Relaxed crystal structures

Li2SiF6 (P-31m), relaxed in r2SCAN:
{"group": "P-31m", "cell": {"a": 4.698, "c": 4.24}, "sites": [["Si", "1a", 0, 0, 0], ["Li", "2d", "1/3", "2/3", 0.5], ["F", "6k", 0.2958, 0, 0.2308]]}

LiMgF3 (R-3), relaxed in r2SCAN:
{"group": "R-3", "cell": {"a": 5.05, "c": 13.621}, "sites": [["Li", "6c", 0, 0, 0.3587], ["Mg", "6c", 0, 0, 0.1527], ["F", "18f", 0.3101, 0.0065, 0.2471]]}

LiMg2F5 (Cc), relaxed in r2SCAN:
{"group": "Cc", "cell": {"a": 10.055, "b": 5.092, "c": 7.083, "beta": 111.18}, "sites": [["Mg", "4a", 0, -0.0068, 0], ["Mg", "4a", 0.3743, -0.0036, 0.2706], ["Li", "4a", 0.6472, -0.0169, 0.2232], ["F", "4a", -0.0107, 0.8127, 0.2448], ["F", "4a", 0.9052, 0.3289, 0.0371], ["F", "4a", 0.0715, 0.6561, 0.9332], ["F", "4a", 0.1863, 0.143, 0.1469], ["F", "4a", 0.8133, 0.8373, 0.8446]]}

Li2MgF4 (I4/mmm), relaxed in r2SCAN:
{"group": "I4/mmm", "cell": {"a": 3.938, "c": 8.682}, "sites": [["Mg", "2a", 0, 0, 0], ["Li", "4d", 0, 0.5, 0.25], ["F", "4c", 0, 0.5, 0], ["F", "4e", 0, 0, 0.2258]]}

LiAlF4 (I41md), relaxed in r2SCAN:
{"group": "I4_1md", "cell": {"a": 6.238, "c": 5.82}, "sites": [["Al", "4a", 0, 0, 0], ["Li", "4a", 0, 0, 0.4728], ["F", "8b", 0, 0.3032, 0.0115], ["F", "8b", 0, 0.3011, 0.4611]]}
